Relaxed structures from a DFT study of interstitial C next to interstitial H in Si (Fd-3m)

They can include metastable forms, forms that only their symmetry keeps from distorting, and reference structures, such as a clean host or a free molecule. Many lattices were held, and may come from another functional. Learned potentials proposed many of the starting structures, and made any amorphous part.

A supercell with the defect (1 C, 1 H and 216 Si atoms, charge -1), relaxed in r2SCAN:
218
Lattice="16.3327 0 0 0 0 16.3327 0 -16.3327 0" pbc="T T T"
Si 0.688 -15.652 0.683
Si 11.561 -15.651 0.681
Si 6.118 -15.648 0.685
Si 3.403 -12.932 0.689
Si 8.823 -12.923 0.692
Si 14.317 -12.93 0.702
Si 0.697 -10.213 0.699
Si 6.117 -10.211 0.685
Si 11.57 -10.209 0.686
Si 3.408 -7.486 0.678
Si 8.847 -7.488 0.681
Si 14.293 -7.487 0.683
Si 0.686 -4.765 0.675
Si 6.122 -4.767 0.676
Si 11.57 -4.764 0.679
Si 3.403 -2.042 0.68
Si 8.839 -2.042 0.678
Si 14.304 -2.042 0.668
Si 10.209 -14.284 2.029
Si 12.942 -11.567 2.045
Si 10.205 -8.85 2.045
Si 15.658 -8.849 2.044
Si 2.044 -6.128 2.039
Si 7.481 -6.131 2.039
Si 12.93 -6.127 2.041
Si 4.764 -3.405 2.04
Si 10.203 -3.406 2.035
Si 15.657 -3.406 2.036
Si 2.046 -0.682 2.046
Si 7.483 -0.678 2.042
Si 12.924 -0.684 2.012
Si 4.766 -14.286 2.058
Si 15.68 -14.291 2.064
Si 2.059 -11.572 2.069
Si 7.457 -11.576 2.064
Si 4.747 -8.87 2.059
Si 3.4 -15.652 3.412
Si 8.866 -15.65 3.383
Si 14.259 -15.651 3.369
Si 0.721 -12.948 3.443
Si 6.09 -12.914 3.446
Si 11.568 -12.925 3.394
Si 8.832 -10.207 3.403
Si 14.307 -10.215 3.411
Si 0.695 -7.501 3.408
Si 6.117 -7.496 3.397
Si 11.571 -7.491 3.403
Si 3.398 -4.763 3.403
Si 8.845 -4.77 3.397
Si 14.297 -4.77 3.399
Si 0.673 -2.042 3.399
Si 6.123 -2.046 3.405
Si 11.578 -2.05 3.382
Si 3.439 -10.265 3.462
Si 7.525 -14.274 4.726
Si 10.228 -0.684 4.742
Si 15.572 -0.706 4.712
Si 2.036 -14.353 4.826
Si 12.924 -14.287 4.754
Si 10.214 -11.558 4.751
Si 15.67 -11.579 4.774
Si 2.056 -8.873 4.766
Si 7.459 -8.863 4.769
Si 12.942 -8.85 4.763
Si 4.761 -6.129 4.759
Si 10.199 -6.138 4.76
Si 15.663 -6.131 4.759
Si 2.042 -3.394 4.767
Si 7.49 -3.408 4.76
Si 12.916 -3.424 4.752
Si 4.769 -0.68 4.768
Si 4.668 -11.714 4.912
Si 0.571 -15.703 6.07
Si 6.259 -15.713 6.06
Si 11.571 -15.653 6.118
Si 8.867 -12.92 6.115
Si 14.282 -12.929 6.122
Si 0.718 -10.245 6.143
Si 6.094 -10.244 6.107
Si 11.569 -10.2 6.121
Si 3.403 -7.494 6.125
Si 8.83 -7.494 6.119
Si 14.316 -7.504 6.125
Si 0.679 -4.762 6.126
Si 6.12 -4.765 6.118
Si 11.58 -4.798 6.118
Si 8.902 -2.078 6.101
Si 14.259 -2.063 6.115
Si 3.391 -2.024 6.14
Si 3.339 -13.29 6.489
Si 1.883 -0.746 7.424
Si 10.219 -14.285 7.48
Si 15.629 -14.288 7.484
Si 2.031 -11.627 7.55
Si 12.925 -11.56 7.482
Si 7.562 -11.49 7.458
Si 4.765 -8.862 7.481
Si 15.677 -8.866 7.486
Si 10.227 -8.817 7.48
Si 2.045 -6.124 7.483
Si 7.481 -6.125 7.484
Si 12.946 -6.145 7.48
Si 4.763 -3.399 7.479
Si 10.237 -3.43 7.48
Si 15.615 -3.425 7.48
Si 7.57 -0.722 7.457
Si 12.924 -0.684 7.482
Si 5.154 -14.396 7.596
Si 2.683 -15.159 8.404
Si 8.869 -15.651 8.846
Si 14.272 -15.648 8.846
Si 11.571 -12.922 8.849
Si 3.401 -10.217 8.847
Si 14.239 -10.153 8.844
Si 0.688 -7.488 8.847
Si 6.118 -7.49 8.843
Si 11.558 -7.454 8.848
Si 3.402 -4.756 8.844
Si 8.846 -4.762 8.841
Si 14.278 -4.781 8.847
Si 0.621 -2.079 8.85
Si 6.179 -2.061 8.801
Si 11.572 -2.048 8.847
Si 0.522 -12.832 8.891
Si 6.307 -12.84 8.859
Si 8.888 -10.164 8.85
C 4.435 -15.38 9.043
H 4.479 -14.605 9.826
Si 4.941 -0.542 10.066
Si 7.562 -14.266 10.244
Si 12.922 -14.285 10.215
Si 4.772 -11.597 10.181
Si 10.229 -11.545 10.214
Si 15.543 -11.486 10.242
Si 2.046 -8.851 10.21
Si 7.48 -8.847 10.207
Si 12.908 -8.8 10.213
Si 4.762 -6.121 10.204
Si 10.192 -6.115 10.209
Si 15.669 -6.112 10.205
Si 2.053 -3.368 10.192
Si 7.496 -3.402 10.204
Si 12.924 -3.412 10.209
Si 10.217 -0.682 10.21
Si 15.615 -0.69 10.211
Si 1.76 -14.2 10.289
Si 3.433 -1.893 11.422
Si 3.365 -12.962 11.531
Si 0.576 -15.661 11.633
Si 6.222 -15.658 11.607
Si 11.571 -15.652 11.577
Si 8.899 -12.911 11.599
Si 14.252 -12.914 11.596
Si 0.669 -10.198 11.573
Si 6.117 -10.227 11.561
Si 11.573 -10.182 11.582
Si 3.403 -7.485 11.569
Si 8.83 -7.477 11.572
Si 14.304 -7.471 11.57
Si 11.564 -4.768 11.571
Si 0.701 -4.742 11.562
Si 6.115 -4.743 11.56
Si 14.274 -2.052 11.576
Si 8.855 -2.043 11.571
Si 4.763 -14.31 12.896
Si 2.041 -11.578 12.914
Si 7.489 -11.57 12.931
Si 4.764 -8.853 12.925
Si 10.195 -8.835 12.935
Si 15.66 -8.834 12.939
Si 2.05 -6.112 12.926
Si 7.47 -6.11 12.929
Si 12.933 -6.123 12.93
Si 10.21 -3.406 12.932
Si 15.657 -3.4 12.927
Si 4.748 -3.315 12.85
Si 2.048 -0.659 12.894
Si 12.926 -0.681 12.939
Si 10.239 -14.283 12.959
Si 15.594 -14.279 12.975
Si 12.913 -11.551 12.958
Si 7.535 -0.683 12.967
Si 3.415 -4.717 14.248
Si 3.403 -15.649 14.281
Si 8.869 -15.641 14.315
Si 14.261 -15.649 14.325
Si 0.678 -12.93 14.292
Si 6.111 -12.937 14.272
Si 11.576 -12.919 14.329
Si 3.397 -10.213 14.286
Si 8.84 -10.204 14.298
Si 14.3 -10.201 14.302
Si 0.689 -7.476 14.296
Si 6.12 -7.485 14.288
Si 11.569 -7.484 14.292
Si 8.842 -4.763 14.292
Si 14.294 -4.762 14.29
Si 0.698 -2.032 14.268
Si 6.122 -2.033 14.281
Si 11.565 -2.043 14.295
Si 4.76 -11.573 15.648
Si 4.758 -6.106 15.628
Si 2.046 -3.397 15.641
Si 7.476 -3.402 15.646
Si 4.762 -0.676 15.649
Si 15.666 -0.676 15.642
Si 2.046 -14.289 15.65
Si 7.476 -14.288 15.651
Si 12.932 -14.282 15.689
Si 10.193 -11.565 15.669
Si 15.666 -11.563 15.662
Si 2.045 -8.847 15.654
Si 7.479 -8.845 15.657
Si 12.93 -8.845 15.655
Si 10.207 -6.124 15.651
Si 15.654 -6.123 15.653
Si 12.933 -3.402 15.65
Si 10.211 -0.68 15.66
